Relaxed structures from a DFT study of these cases:
- an O vacancy near the interface of amorphous Al2O3 on amorphous InGaZnO4
- an O vacancy with added S near the interface of amorphous Al2O3 on amorphous InGaZnO4

They can include metastable forms and reference structures, such as a clean host or a free molecule. Learned potentials proposed many of the starting structures, and made any amorphous part.

A periodic cell (Al52Ga20In20O157SZn20, charge +4), relaxed in HSE06:
270
Lattice="11 0 0 0 11 0 0 0 25.6374" pbc="T T T"
Ga 8.301 3.769 0.291
O 7.536 9.491 0.254
O 0.235 9.929 0.251
In 2.597 3.961 0.522
O 5.665 7.222 0.648
Zn 6.893 0.263 0.681
Zn 3.521 0.572 0.694
Ga 5.691 5.338 1.044
In 9.379 9.095 1.009
In 10.955 6.15 1.148
In 3.564 7.521 1.094
O 5.817 3.272 1.166
O 9.001 5.3 1.159
O 1.388 7.734 1.155
O 3.841 5.399 1.378
O 9.107 2.655 1.564
Zn 0.007 2.925 1.622
O 0.426 0.989 1.746
O 3.108 2.215 1.758
Zn 1.415 9.662 1.823
O 3.275 9.946 1.755
O 0.939 4.497 2.238
O 5.783 0.346 2.396
Ga 5.635 2.172 2.549
O 9.653 7.571 2.5
O 8.76 10.599 2.469
O 6.383 5.629 2.844
Zn 8.428 5.902 2.93
Ga 10.325 0.343 3.026
O 4.287 7.777 3.089
Zn 8.74 2.928 3.386
Ga 2.792 2.077 3.545
O 0.36 9.77 3.501
In 4.248 9.954 3.568
O 7.042 2.23 3.784
O 1.046 6.756 3.791
Zn 4.918 4.798 3.889
Ga 10.709 8.006 3.938
O 4.539 2.782 3.954
Ga 1.38 4.92 4.005
In 7.354 0.016 4.063
In 6.068 7.43 4.195
Zn 2.874 7.183 4.259
O 9.995 1.466 4.441
O 9.389 4.433 4.378
O 2.946 0.506 4.54
O 1.589 3.048 4.495
O 6.019 9.486 4.491
O 3.191 5.255 4.64
O 7.981 6.929 4.858
Zn 1.519 10.109 5.024
O 2.981 8.887 5.172
Ga 5.832 2.583 5.416
Zn 10.776 3.224 5.411
O 6.165 4.413 5.496
O 8.585 10.116 5.574
O 10.607 8.196 5.742
O 6.648 1.034 5.889
In 8.213 5.08 5.927
O 0.808 4.927 5.972
O 5.264 7.045 6.094
In 9.836 0.531 6.391
In 2.728 4.107 6.464
In 8.624 8.24 6.513
Zn 2.933 0.94 6.578
O 4.353 2.551 6.695
Zn 0.264 6.605 6.689
O 0.822 10.759 6.719
In 3.865 8.252 6.944
O 9.945 2.556 7.071
Zn 5.637 5.468 7.206
O 9.322 6.347 7.332
O 4.274 10.45 7.398
In 6.533 10.737 7.413
O 1.927 2.452 7.465
O 1.722 7.73 7.594
O 7.452 4.318 7.754
O 3.721 5.326 7.817
O 7.116 8.822 7.896
Ga 0.858 9.349 7.902
O 8.552 0.418 8.092
Ga 4.515 2.242 8.508
In 8.163 2.494 8.47
O 6.204 1.543 8.679
In 0.353 2.91 8.723
O 10.184 9.104 8.669
Zn 8.557 5.453 8.958
O 4.175 8.242 9.038
O 5.939 6.024 9.305
Ga 3.972 10.162 9.267
O 2.022 9.72 9.37
O 3.525 1.037 9.552
O 9.546 3.773 9.61
Ga 4.275 5.301 9.575
Zn 2.269 7.623 9.563
O 0.018 1.14 9.74
In 6.3 8.029 9.656
O 4.391 3.473 9.883
In 9.447 10.879 9.91
Ga 10.023 7.939 10.115
Zn 1.663 0.37 10.237
O 1.687 3.8 10.176
O 8.418 7.016 10.183
O 5.652 10.064 10.247
O 0.533 6.949 10.337
Zn 6.341 0.941 10.552
O 8.2 1.462 10.586
O 3.243 6.267 10.851
Ga 3.028 2.716 10.954
O 9.823 9.374 11.323
In 1.048 5.31 11.438
In 9.295 2.883 11.624
O 2.159 1.35 11.793
Zn 7.841 6.357 11.957
Ga 4.126 7.455 12.019
O 5.958 7.668 12.009
O 3.413 9.224 11.956
O 5.318 1.187 12.14
Zn 4.972 10.326 12.324
O 10.768 4.044 12.398
O 8.002 4.51 12.353
O 3.686 3.775 12.509
S 5.304 4.033 12.515
O 10.122 1.281 12.9
Ga 9.846 8.946 13.125
Ga 0.963 1.235 13.161
O 8.357 7.792 13.209
O 0.58 8.157 13.39
Ga 2.255 9.098 13.418
O 5.372 5.205 13.527
Ga 5.931 2.052 13.602
O 3.307 7.208 13.616
O 1.234 5.494 13.684
Ga 6.663 8.291 13.751
Zn 3.247 5.204 13.881
O 6.189 10.067 13.941
O 7.689 2.408 13.967
O 1.478 10.698 13.995
Al 8.101 4.153 14.066
Al 0.238 4.044 14.156
O 1.218 2.616 14.279
O 9.552 9.95 14.603
Al 0.727 6.92 14.678
In 9.272 1.077 14.844
O 9.623 3.928 14.865
O 7.537 5.565 14.967
O 3.119 9.208 15.105
O 5.261 1.448 15.231
O 5.747 7.554 15.226
O 10.197 7.168 15.495
Al 3.635 7.535 15.527
Al 6.13 10.887 15.56
Al 5.824 5.68 15.652
O 4.044 5.756 15.658
Al 1.987 10.418 15.77
O 3.097 3.479 15.857
O 1.94 6.823 15.891
Al 9.873 8.929 16.042
O 7.746 0.336 16.145
Al 1.442 2.544 16.099
O 0.727 4.308 16.098
Al 8.637 6.476 16.091
O 2.292 1.031 16.308
O 10.575 1.917 16.349
Al 2.431 5.087 16.345
Al 4.595 2.725 16.387
O 8.222 8.233 16.355
O 0.49 9.613 16.411
O 5.856 4.015 16.459
Al 9.851 3.571 16.72
O 5.524 9.728 16.727
Al 6.529 8.193 16.927
O 8.112 2.792 17.218
O 8.953 5.121 17.184
O 6.692 6.33 17.28
O 3.957 7.709 17.39
Al 7.279 4.324 17.54
O 2.738 10.163 17.654
Al 7.878 1.132 17.753
O 4.336 1.95 17.916
Al 4.234 9.357 17.898
O 1.54 2.6 18.073
O 2.513 5.231 18.058
Al 0.976 9.568 18.143
Al 2.646 1.073 18.171
O 10.323 3.492 18.524
Al 2.752 6.918 18.471
O 6.481 0.506 18.636
O 10.194 9.084 18.593
O 9.342 0.788 18.691
Al 10.901 1.786 18.721
O 1.375 7.953 18.652
O 6.7 8.465 18.69
O 0.898 0.218 18.843
Al 1.128 4.303 18.778
O 0.08 5.74 18.917
Al 7.179 6.748 19.136
Al 9.42 5.044 19.24
O 7.426 4.73 19.27
O 8.913 6.826 19.32
Al 10.672 7.43 19.326
Al 5.141 1.503 19.486
O 4.556 9.361 19.664
Al 9.478 10.303 19.662
Al 6.382 9.948 19.822
O 3.377 0.883 19.869
O 3.47 6.758 20.056
O 1.849 4.255 20.445
O 5.946 6.379 20.357
O 0.464 1.924 20.473
O 5.988 2.805 20.467
O 7.995 10.17 20.507
Al 0.972 0.202 20.753
Al 6.138 4.619 20.807
Al 4.861 7.761 20.809
O 5.59 0.357 20.895
O 2.062 9.778 20.865
O 9.75 4.711 20.96
O 0.09 7.472 21.045
Al 3.761 10.474 20.976
Al 2.944 5.482 21.148
O 10.433 10.399 21.096
O 6.221 8.784 21.463
Al 1.28 2.99 21.553
O 4.376 4.569 21.68
Al 6.601 1.675 21.834
Al 0.049 5.782 21.846
Al 1.656 8.186 21.8
O 3.614 8.306 22.04
O 1.815 6.307 22.218
Al 7.599 9.637 22.15
O 8.257 2.365 22.274
O 7.177 4.865 22.313
Al 8.864 4.21 22.418
O 0.987 0.494 22.556
O 2.677 2.461 22.552
O 0.405 3.988 22.671
O 3.868 10.966 22.77
Al 4.137 3.36 22.944
Al 10.596 10.259 22.888
O 7.006 0.127 23.026
O 9.063 9.097 23.008
O 9.767 5.936 23.112
O 5.593 2.378 23.152
Al 2.461 0.851 23.334
O 0.766 8.887 23.294
O 5.036 6.505 23.602
Al 6.578 5.794 23.704
Al 4.141 7.967 23.663
Al 5.353 10.883 23.745
Al 9.279 7.474 23.761
Al 8.678 1.724 23.884
O 9.989 0.553 24.205
O 9.311 3.549 24.24
O 7.582 7.193 24.207
O 5.358 9.178 24.256
Al 0.096 3.941 24.362
O 4.06 3.495 24.712
O 2.837 8.104 24.817
O 2.133 0.524 24.992
Al 5.708 2.656 25.032
Al 1.038 8.419 25.021
O 6.706 4.658 25.112
O 7.48 1.979 25.195
O 10.273 7.666 25.232
Al 6.536 8.245 25.188
O 5.179 0.831 25.262
O 1.009 5.135 25.259
O 0.612 2.588 25.362
Al 0.424 0.762 25.498

A periodic cell (Al52Ga20In20O157SZn20, charge +3, net moment 1 μB), relaxed in HSE06:
270
Lattice="11 0 0 0 11 0 0 0 25.6374" pbc="T T T"
O 7.559 9.469 0.233
O 0.242 9.91 0.242
Ga 8.303 3.745 0.291
In 2.591 3.947 0.501
O 5.669 7.198 0.623
Zn 6.926 0.237 0.686
Zn 3.54 0.544 0.676
Ga 5.689 5.318 1.042
In 9.388 9.075 1.032
O 8.987 5.317 1.06
In 10.949 6.136 1.126
In 3.57 7.51 1.081
O 1.389 7.715 1.137
O 5.846 3.245 1.166
O 3.84 5.385 1.339
O 9.085 2.673 1.607
Zn 10.99 2.899 1.61
O 0.399 0.967 1.733
O 3.077 2.195 1.677
O 3.285 9.893 1.706
Zn 1.417 9.641 1.826
O 0.91 4.489 2.18
O 5.8 0.302 2.378
Ga 5.751 2.132 2.546
O 9.605 7.546 2.514
O 8.745 10.598 2.455
O 6.379 5.611 2.838
Zn 8.428 5.809 2.881
Ga 10.311 0.326 3.036
O 4.28 7.735 3.08
Ga 2.833 2.029 3.464
Zn 8.815 2.898 3.485
O 0.329 9.74 3.475
In 4.21 9.916 3.557
O 0.999 6.729 3.732
O 7.111 2.132 3.81
O 4.577 2.723 3.882
Zn 4.94 4.736 3.895
Ga 10.675 7.986 3.949
Ga 1.296 4.894 3.959
In 7.324 10.935 4.084
O 9.318 4.575 4.236
Zn 2.828 7.135 4.193
In 6.02 7.367 4.249
O 2.91 0.458 4.43
O 1.624 3.039 4.353
O 10.068 1.467 4.464
O 5.965 9.427 4.498
O 3.175 5.217 4.572
O 7.882 6.944 5.012
Zn 1.482 10.158 5.002
O 2.879 8.842 5.095
Ga 5.782 2.494 5.421
O 6.169 4.311 5.478
O 8.646 10.069 5.497
Zn 0.11 2.934 5.615
O 10.602 8.153 5.756
O 6.636 0.976 5.929
O 0.816 4.905 5.903
In 8.27 5.047 5.916
O 5.064 6.87 6.097
In 2.755 4.053 6.325
In 9.713 0.537 6.417
O 4.213 2.433 6.568
In 8.617 8.242 6.558
Zn 2.851 0.943 6.708
Zn 0.251 6.551 6.697
O 0.724 10.739 6.694
In 3.803 8.268 6.854
O 9.755 2.592 7.034
O 1.543 2.49 7.102
Zn 5.684 5.381 7.224
O 4.22 10.393 7.169
O 9.36 6.332 7.367
O 1.695 7.686 7.608
In 6.385 10.812 7.556
O 7.43 4.415 7.742
Ga 0.769 9.296 7.842
O 7.065 8.856 7.866
O 3.984 4.554 8.008
O 8.421 0.436 8.121
Ga 4.375 2.612 8.502
In 8.071 2.551 8.467
O 6.063 1.825 8.651
In 0.227 2.996 8.679
O 10.113 9.091 8.665
O 4.131 8.33 8.935
O 3.283 1.131 8.994
Zn 8.537 5.504 8.988
Ga 3.815 10.256 9.004
O 5.897 6.078 9.265
O 1.937 9.791 9.275
O 9.426 3.786 9.611
Zn 2.229 7.691 9.614
In 6.198 8.091 9.578
O 10.893 1.206 9.697
Ga 4.358 5.226 9.757
O 1.595 3.949 9.908
O 5.525 10.316 9.897
In 9.358 10.892 9.921
Zn 1.633 0.55 10.04
O 8.369 7.04 10.237
Ga 9.991 7.947 10.151
O 4.391 3.421 10.296
O 0.496 6.966 10.409
Zn 6.139 1.236 10.516
O 8.069 1.454 10.596
O 3.324 6.412 10.705
Ga 2.743 3.05 11.13
O 9.758 9.403 11.328
In 0.936 5.275 11.527
In 9.291 2.767 11.614
O 2.169 1.399 11.67
O 3.148 9.154 11.841
Zn 4.769 10.226 11.844
Ga 4.101 7.476 12.003
O 5.736 8.413 12.05
Zn 7.987 6.326 12.054
O 5.249 1.035 12.192
O 5.915 5.749 12.206
O 0.022 3.529 12.274
O 2.57 4.301 12.423
O 8.426 4.522 12.451
O 10.087 1.087 12.883
Ga 0.934 1.307 13.042
S 5.687 4.432 13.003
Ga 9.78 9.047 13.15
O 8.261 7.891 13.23
O 0.503 8.262 13.445
Ga 2.128 9.188 13.36
O 0.383 5.613 13.603
O 3.398 7.027 13.574
Ga 6.16 1.208 13.716
Zn 3.571 5.017 13.783
Ga 6.621 8.536 13.792
O 7.652 2.228 13.898
O 1.525 10.811 13.967
Al 0.115 3.945 14.066
Al 7.993 4.016 14.07
O 6.419 10.348 14.243
O 1.087 2.518 14.368
Al 0.571 6.943 14.663
O 9.524 9.968 14.682
In 9.37 1.092 14.9
O 9.532 3.652 14.889
O 7.503 5.511 15.002
O 3.058 9.146 15.017
O 5.762 7.618 15.231
O 5.373 1.428 15.419
Al 3.618 7.472 15.396
O 4.137 5.7 15.581
O 1.942 6.698 15.695
O 10.183 7.242 15.665
Al 2.008 10.435 15.718
O 3.114 3.449 15.812
Al 5.872 5.731 15.846
Al 6.255 10.96 15.96
Al 1.444 2.507 16.123
O 0.694 4.255 16.117
Al 8.621 6.502 16.112
Al 9.849 8.986 16.152
O 7.926 0.319 16.342
O 2.345 1.019 16.328
Al 2.407 5.042 16.251
Al 4.617 2.741 16.421
O 8.183 8.263 16.387
O 0.512 9.658 16.392
O 10.616 1.856 16.538
O 5.865 4.042 16.595
Al 9.897 3.561 16.736
O 5.507 9.693 16.85
Al 6.531 8.206 16.977
O 8.959 5.115 17.176
O 8.153 2.788 17.298
O 6.706 6.369 17.34
O 3.911 7.651 17.328
Al 7.326 4.288 17.602
O 2.751 10.141 17.645
Al 7.965 1.166 17.889
Al 4.183 9.271 17.926
O 4.337 1.976 17.955
O 2.52 5.211 17.974
O 1.591 2.593 18.088
Al 1.006 9.579 18.104
Al 2.675 1.06 18.177
Al 2.74 6.873 18.445
O 10.364 3.508 18.548
O 10.191 9.091 18.531
O 6.488 0.509 18.616
O 1.385 7.952 18.608
Al 10.938 1.778 18.677
Al 1.157 4.29 18.748
O 6.728 8.45 18.745
O 0.926 0.202 18.841
O 9.38 0.815 18.836
O 0.126 5.744 18.917
Al 9.47 5.044 19.246
Al 7.216 6.747 19.186
O 7.464 4.743 19.308
O 8.952 6.825 19.319
Al 10.703 7.43 19.299
Al 5.145 1.495 19.495
O 4.557 9.318 19.675
Al 9.501 10.274 19.68
Al 6.387 9.925 19.837
O 3.398 0.848 19.875
O 3.479 6.731 20.026
O 1.881 4.246 20.419
O 5.959 6.364 20.377
O 0.497 1.908 20.46
O 6.015 2.789 20.464
O 8.008 10.145 20.512
Al 0.984 0.189 20.744
Al 6.152 4.602 20.82
Al 4.869 7.739 20.813
O 5.613 0.338 20.885
O 2.073 9.758 20.861
O 9.77 4.711 20.964
O 0.112 7.47 21.022
Al 3.767 10.442 20.982
Al 2.961 5.468 21.137
O 10.466 10.345 21.097
Al 1.303 2.983 21.529
O 6.225 8.771 21.474
O 4.389 4.547 21.67
Al 6.622 1.654 21.834
Al 0.065 5.778 21.841
Al 1.664 8.177 21.797
O 3.62 8.289 22.032
O 1.829 6.297 22.201
Al 7.609 9.618 22.157
O 8.275 2.344 22.261
O 7.194 4.846 22.314
Al 8.881 4.196 22.415
O 0.998 0.471 22.549
O 2.693 2.443 22.536
O 0.431 3.978 22.655
O 3.882 10.95 22.766
Al 4.151 3.339 22.939
Al 10.613 10.238 22.891
O 7.016 0.109 23.021
O 9.073 9.076 23.006
O 5.61 2.361 23.142
O 9.787 5.931 23.108
Al 2.469 0.837 23.326
O 0.776 8.864 23.291
O 5.042 6.486 23.562
Al 6.579 5.773 23.703
Al 4.151 7.948 23.656
Al 5.367 10.865 23.745
Al 9.284 7.457 23.768
Al 8.701 1.714 23.876
O 9.998 0.531 24.192
O 9.321 3.533 24.217
O 7.584 7.172 24.194
O 5.369 9.158 24.25
Al 0.105 3.927 24.344
O 4.072 3.474 24.7
O 2.843 8.083 24.801
O 2.139 0.505 24.979
Al 5.724 2.646 25.029
Al 1.045 8.403 25.02
O 6.69 4.625 25.095
O 7.504 1.962 25.187
O 1.018 5.127 25.225
O 10.276 7.658 25.231
Al 6.55 8.227 25.183
O 5.202 0.815 25.254
O 0.6 2.567 25.343
Al 0.432 0.741 25.496

A periodic cell (Al52Ga20In20O157SZn20, charge +3, net moment 1 μB), relaxed in HSE06:
270
Lattice="11 0 0 0 11 0 0 0 25.6374" pbc="T T T"
O 7.565 9.472 0.231
O 0.246 9.911 0.242
Ga 8.304 3.752 0.295
In 2.596 3.952 0.501
O 5.674 7.2 0.621
Zn 6.931 0.24 0.682
Zn 3.545 0.544 0.677
Ga 5.692 5.321 1.046
In 9.392 9.075 1.035
O 8.99 5.322 1.068
In 10.953 6.138 1.136
In 3.575 7.518 1.077
O 1.392 7.715 1.136
O 5.852 3.247 1.167
O 3.843 5.391 1.336
O 9.088 2.676 1.606
Zn 10.993 2.901 1.61
O 0.404 0.969 1.734
O 3.082 2.2 1.67
O 3.296 9.876 1.685
Zn 1.425 9.642 1.825
O 0.915 4.488 2.185
O 5.804 0.302 2.371
Ga 5.756 2.132 2.547
O 9.612 7.551 2.523
O 8.753 10.599 2.456
O 6.382 5.611 2.842
Zn 8.433 5.814 2.892
Ga 10.319 0.326 3.038
O 4.287 7.732 3.081
Ga 2.837 2.03 3.458
Zn 8.816 2.899 3.484
O 0.339 9.742 3.478
In 4.222 9.914 3.542
O 1.001 6.729 3.733
O 7.114 2.127 3.81
O 4.581 2.723 3.881
Zn 4.947 4.734 3.902
Ga 1.305 4.894 3.962
Ga 10.684 7.993 3.958
In 7.331 10.935 4.084
O 9.318 4.571 4.243
Zn 2.83 7.138 4.191
In 6.021 7.366 4.257
O 2.923 0.444 4.38
O 1.636 3.037 4.362
O 10.074 1.47 4.462
O 5.974 9.426 4.492
O 3.181 5.22 4.575
O 7.887 6.941 5.012
Zn 1.509 10.18 4.992
O 2.885 8.842 5.096
Ga 5.774 2.485 5.424
O 6.167 4.301 5.487
O 8.653 10.068 5.498
Zn 0.106 2.945 5.614
O 10.609 8.157 5.768
O 6.638 0.972 5.931
O 0.82 4.904 5.902
In 8.264 5.043 5.921
O 5.075 6.872 6.112
In 2.76 4.047 6.324
In 9.719 0.541 6.413
O 4.205 2.418 6.574
In 8.619 8.24 6.561
Zn 0.255 6.545 6.702
O 0.74 10.748 6.689
Zn 2.821 0.939 6.797
In 3.796 8.263 6.858
O 9.754 2.594 7.034
O 1.535 2.5 7.116
Zn 5.682 5.38 7.238
O 4.22 10.388 7.182
O 9.362 6.329 7.368
O 1.697 7.679 7.608
In 6.387 10.801 7.554
O 7.423 4.423 7.753
Ga 0.763 9.285 7.816
O 7.065 8.846 7.868
O 3.986 4.553 8.007
O 8.427 0.435 8.118
Ga 4.389 2.608 8.502
In 8.071 2.551 8.461
O 6.071 1.811 8.654
In 0.234 3.014 8.689
O 10.112 9.092 8.66
O 4.128 8.321 8.938
O 3.282 1.125 8.996
Zn 8.54 5.509 8.991
Ga 3.821 10.243 9.019
O 1.929 9.798 9.249
O 5.883 6.066 9.317
O 9.43 3.791 9.595
Zn 2.226 7.733 9.636
In 6.189 8.082 9.582
O 10.897 1.228 9.725
Ga 4.331 5.216 9.769
O 1.614 3.974 9.908
O 5.542 10.301 9.901
In 9.364 10.899 9.914
Zn 1.628 0.53 10.057
O 8.361 7.039 10.241
Ga 9.985 7.95 10.15
O 4.397 3.405 10.287
O 0.5 6.991 10.421
Zn 6.158 1.224 10.522
O 8.085 1.466 10.601
O 3.281 6.399 10.713
Ga 2.738 3.041 11.107
O 9.735 9.407 11.323
In 9.336 2.791 11.582
In 1.043 5.337 11.555
O 2.175 1.4 11.673
O 3.15 9.17 11.771
Zn 4.763 10.201 11.837
Ga 4.061 7.424 12.044
Zn 7.957 6.322 12.053
O 5.71 8.352 12.08
O 5.274 1.006 12.2
O 0.046 3.597 12.24
O 5.76 5.684 12.341
O 2.685 4.317 12.398
O 8.405 4.522 12.43
O 10.118 1.135 12.895
Ga 0.969 1.262 13.066
S 5.69 4.309 13.053
Ga 9.785 9.026 13.14
O 8.253 7.876 13.228
O 0.492 8.274 13.449
Ga 2.212 9.09 13.379
O 0.482 5.606 13.631
O 3.16 7.26 13.572
Ga 6.184 1.175 13.722
Ga 6.614 8.521 13.795
O 7.662 2.216 13.923
O 1.556 10.761 13.95
Al 0.119 3.948 14.024
Zn 3.566 4.323 14.005
Al 7.993 4.014 14.056
O 1.145 2.549 14.339
O 6.433 10.333 14.261
Al 0.6 6.963 14.662
O 9.506 9.968 14.659
In 9.352 1.079 14.887
O 9.548 3.696 14.867
O 7.484 5.503 14.993
O 3.107 9.201 15.103
O 5.751 7.611 15.229
O 5.383 1.419 15.429
Al 3.578 7.483 15.378
O 4.1 5.706 15.451
O 10.176 7.245 15.629
Al 1.997 10.442 15.71
O 3.153 3.454 15.767
Al 5.834 5.748 15.815
O 1.913 6.749 15.782
Al 6.263 10.947 15.978
Al 1.394 2.492 16.126
O 0.721 4.248 16.136
Al 8.62 6.501 16.077
Al 9.84 8.984 16.12
Al 2.386 5.082 16.247
O 2.33 1.03 16.324
O 7.933 0.316 16.353
Al 4.647 2.722 16.445
O 8.177 8.254 16.378
O 0.492 9.674 16.395
O 10.599 1.87 16.49
O 5.833 4.061 16.592
Al 9.879 3.57 16.722
O 5.512 9.684 16.865
Al 6.524 8.191 16.982
O 8.961 5.13 17.16
O 8.133 2.81 17.273
O 6.689 6.353 17.332
O 3.927 7.631 17.329
Al 7.314 4.327 17.581
O 2.74 10.157 17.674
Al 7.959 1.189 17.886
Al 4.167 9.263 17.911
O 4.316 1.982 17.967
O 2.546 5.196 17.969
O 1.579 2.589 18.084
Al 0.994 9.582 18.108
Al 2.659 1.051 18.185
Al 2.738 6.87 18.437
O 10.354 3.507 18.535
O 6.48 0.527 18.603
O 1.387 7.953 18.605
O 10.193 9.095 18.554
Al 10.931 1.79 18.713
Al 1.162 4.292 18.737
O 6.738 8.442 18.746
O 0.909 0.211 18.849
O 9.373 0.834 18.837
O 0.131 5.743 18.906
Al 9.471 5.044 19.244
Al 7.22 6.743 19.189
O 7.468 4.744 19.299
O 8.957 6.821 19.323
Al 10.704 7.432 19.299
Al 5.137 1.495 19.503
O 4.556 9.316 19.664
Al 9.498 10.287 19.682
Al 6.382 9.921 19.829
O 3.386 0.851 19.886
O 3.475 6.731 20.022
O 1.882 4.247 20.412
O 5.957 6.359 20.373
O 0.494 1.915 20.475
O 6.015 2.788 20.465
O 8.002 10.155 20.505
Al 0.984 0.19 20.753
Al 6.151 4.601 20.82
Al 4.868 7.739 20.804
O 5.609 0.334 20.879
O 2.066 9.755 20.859
O 9.777 4.706 20.961
O 0.115 7.466 21.022
Al 3.763 10.434 20.98
Al 2.962 5.469 21.134
O 10.457 10.362 21.104
Al 1.309 2.993 21.535
O 6.226 8.769 21.465
O 4.389 4.545 21.666
Al 6.624 1.651 21.835
Al 0.067 5.779 21.843
Al 1.663 8.176 21.797
O 3.623 8.294 22.026
O 1.834 6.298 22.201
Al 7.608 9.619 22.15
O 8.277 2.346 22.263
O 7.194 4.848 22.312
Al 8.882 4.2 22.414
O 2.695 2.446 22.539
O 1.003 0.47 22.554
O 0.438 3.987 22.659
O 3.882 10.949 22.765
Al 4.154 3.342 22.94
Al 10.61 10.24 22.895
O 7.01 0.107 23.014
O 9.07 9.078 23.002
O 5.613 2.364 23.141
O 9.784 5.934 23.103
Al 2.474 0.839 23.328
O 0.772 8.862 23.289
O 5.04 6.483 23.556
Al 6.58 5.775 23.702
Al 4.152 7.947 23.651
Al 5.366 10.863 23.744
Al 9.284 7.46 23.768
Al 8.709 1.724 23.879
O 10 0.534 24.193
O 9.324 3.539 24.217
O 7.584 7.174 24.193
O 5.37 9.156 24.247
Al 0.108 3.93 24.348
O 4.077 3.478 24.7
O 2.842 8.079 24.793
O 2.143 0.508 24.981
Al 5.727 2.647 25.029
Al 1.045 8.402 25.019
O 6.694 4.629 25.096
O 7.507 1.965 25.185
O 1.019 5.129 25.23
O 10.275 7.659 25.232
Al 6.554 8.23 25.184
O 5.205 0.816 25.251
O 0.599 2.568 25.342
Al 0.436 0.742 25.497
